Relaxed structures: P6/mmm LaZn5(10-10) on P63/mmc Ru(10-10)

1 cell of LaZn5(10-10) on 2 of Ru(10-10), with [0001] along [0001]; the film is strained by +2.0% and −0.2% in the plane and −0.8% along its normal. The learned potential PET-MAD placed the film on the substrate, for up to three pairs of terminations. DFT then relaxed up to 6 Å on each side of the interface, with the rest of the substrate held and the rest of the film rigid, and the same atoms of each slab alone.

The interface (3 La, 20 Ru and 15 Zn atoms), relaxed in r2SCAN+rVV10:
38
Lattice="0 4.2669 0 -5.3983 0 0 0 0 38.4" pbc="T T F"
Ru -5.397 3.196 7.386
Ru -2.698 3.196 7.386
Ru -4.047 1.063 8.047
Ru -1.348 1.063 8.047
Ru -4.05 3.199 9.571
Ru -1.35 3.199 9.571
Ru -2.699 1.065 10.341
Ru 0 1.065 10.341
Ru -2.7 3.2 11.925
Ru -0.001 3.2 11.925
Ru -4.049 1.066 12.677
Ru -1.35 1.066 12.689
Ru -4.049 3.199 14.264
Ru -1.35 3.2 14.276
Ru -2.699 1.066 15.021
Ru -0.001 1.066 15.021
Ru -5.388 3.2 16.533
Ru -2.709 3.2 16.533
Ru -4.049 1.067 17.325
Ru -1.349 1.066 17.285
Zn -1.349 3.2 18.794
Zn -4.048 3.2 18.918
Zn -2.681 1.067 19.666
Zn -0.016 1.067 19.666
Zn -4.046 1.068 21.847
La -1.346 3.201 21.881
Zn -4.045 3.202 23.426
Zn -5.395 1.068 24.197
Zn -2.696 1.07 24.199
Zn -1.349 3.204 24.976
Zn -1.346 1.069 26.474
La -4.048 3.2 26.486
Zn -1.349 3.203 27.994
Zn -2.664 1.068 28.777
Zn -0.039 1.068 28.786
Zn -4.041 3.203 29.563
Zn -4.055 1.067 30.981
La -1.342 3.201 31.072

The strained slab of P6/mmm LaZn5(10-10) alone (3 La and 15 Zn atoms), relaxed in r2SCAN+rVV10:
18
Lattice="0 4.2669 0 -5.3983 0 0 0 0 25.6" pbc="T T F"
Zn -1.341 3.205 6.659
Zn -4.04 3.205 7.171
Zn -5.389 1.072 7.364
Zn -2.691 1.072 7.364
Zn -4.039 1.073 9.632
La -1.34 3.207 9.635
Zn -4.038 3.207 11.183
Zn -5.389 1.073 11.976
Zn -2.69 1.074 11.978
Zn -1.342 3.209 12.756
Zn -1.34 1.074 14.253
La -4.042 3.204 14.265
Zn -1.343 3.208 15.773
Zn -2.658 1.073 16.556
Zn -0.032 1.073 16.565
Zn -4.035 3.208 17.342
Zn -4.049 1.071 18.761
La -1.336 3.206 18.851

The interface (3 La, 20 Ru and 15 Zn atoms), relaxed in r2SCAN+rVV10:
38
Lattice="0 4.2669 0 -5.3983 0 0 0 0 38.4" pbc="T T F"
Ru -5.397 3.196 7.348
Ru -2.698 3.196 7.348
Ru -4.047 1.063 8.009
Ru -1.348 1.063 8.009
Ru -4.05 3.199 9.533
Ru -1.35 3.199 9.533
Ru -2.699 1.065 10.303
Ru 0 1.065 10.303
Ru -2.7 3.2 11.887
Ru -0.001 3.2 11.887
Ru -4.052 1.066 12.648
Ru -1.354 1.066 12.636
Ru -4.054 3.199 14.233
Ru -1.366 3.199 14.221
Ru -2.704 1.066 14.996
Ru -0.012 1.066 14.972
Ru -0.069 3.199 16.434
Ru -2.714 3.199 16.542
Ru -4.035 1.065 17.291
Ru -1.345 1.066 17.299
Zn -4.472 3.198 18.65
La -1.852 3.202 19.642
Zn -4.792 1.066 19.815
Zn -4.6 3.2 21.373
Zn -3.331 1.067 22.138
Zn -0.651 1.067 22.088
Zn -2.015 3.2 22.835
Zn -2.022 1.068 24.455
La -4.723 3.199 24.455
Zn -2.023 3.203 26.002
Zn -3.364 1.068 26.737
Zn -0.686 1.067 26.734
Zn -4.729 3.203 27.515
Zn -4.732 1.068 28.953
La -2.029 3.2 29.129
Zn -4.729 3.199 30.776
Zn -3.313 1.065 31.104
Zn -0.752 1.064 31.111

The strained slab of P6/mmm LaZn5(10-10) alone (3 La and 15 Zn atoms), relaxed in r2SCAN+rVV10:
18
Lattice="0 4.2669 0 -5.3983 0 0 0 0 25.92" pbc="T T F"
Zn -4.718 3.197 6.559
Zn -4.715 1.065 7.976
La -2.019 3.201 8.019
Zn -4.718 3.199 9.538
Zn -3.331 1.066 10.24
Zn -0.702 1.066 10.239
Zn -2.015 3.2 11.088
Zn -2.013 1.068 12.628
La -4.714 3.199 12.628
Zn -2.014 3.203 14.175
Zn -3.355 1.068 14.91
Zn -0.677 1.067 14.906
Zn -4.72 3.203 15.688
Zn -4.723 1.068 17.126
La -2.02 3.2 17.302
Zn -4.72 3.199 18.949
Zn -3.304 1.065 19.276
Zn -0.743 1.064 19.284

The interface (3 La, 20 Ru and 15 Zn atoms), relaxed in r2SCAN+rVV10:
38
Lattice="0 4.2669 0 -5.3983 0 0 0 0 38.4" pbc="T T F"
Ru -5.397 3.196 7.089
Ru -2.698 3.196 7.089
Ru -4.047 1.063 7.75
Ru -1.348 1.063 7.75
Ru -4.05 3.199 9.274
Ru -1.35 3.199 9.274
Ru -2.699 1.065 10.044
Ru 0 1.065 10.044
Ru -2.7 3.2 11.628
Ru -0.001 3.2 11.628
Ru -4.051 1.065 12.38
Ru -1.348 1.065 12.38
Ru -4.056 3.199 13.967
Ru -1.344 3.199 13.967
Ru -2.7 1.065 14.684
Ru 0 1.065 14.717
Ru -2.7 3.2 16.213
Ru 0 3.197 16.291
Ru -4.05 1.063 16.991
Ru -1.349 1.063 16.991
La -2.7 3.168 19.041
Zn -5.398 1.028 19.179
Zn 0 3.162 20.809
Zn -4.045 1.027 21.502
Zn -1.349 1.027 21.503
Zn -2.696 3.161 22.245
Zn -2.696 1.026 23.853
La -5.394 3.156 23.887
Zn -2.696 3.161 25.439
Zn -4.044 1.025 26.216
Zn -1.345 1.026 26.217
Zn -5.397 3.161 26.957
Zn -0.001 1.024 28.503
La -2.696 3.155 28.483
Zn -0.001 3.153 30.366
Zn -3.983 1.019 30.661
Zn -1.419 1.019 30.66
Zn -2.703 3.152 31.438

The strained slab of P6/mmm LaZn5(10-10) alone (3 La and 15 Zn atoms), relaxed in r2SCAN+rVV10:
18
Lattice="0 4.2669 0 -5.3983 0 0 0 0 25.6" pbc="T T F"
La -2.703 3.151 6.742
Zn -5.343 1.019 6.76
Zn 0.001 3.152 8.178
Zn -4.002 1.019 8.991
Zn -1.377 1.019 8.965
Zn -2.682 3.153 9.809
Zn -2.687 1.02 11.314
La -5.385 3.153 11.272
Zn -2.688 3.155 12.851
Zn -4.036 1.018 13.629
Zn -1.337 1.02 13.63
Zn -5.389 3.155 14.37
Zn -5.391 1.018 15.916
La -2.688 3.149 15.896
Zn -5.391 3.147 17.779
Zn -3.974 1.013 18.074
Zn -1.41 1.012 18.073
Zn -2.695 3.146 18.851
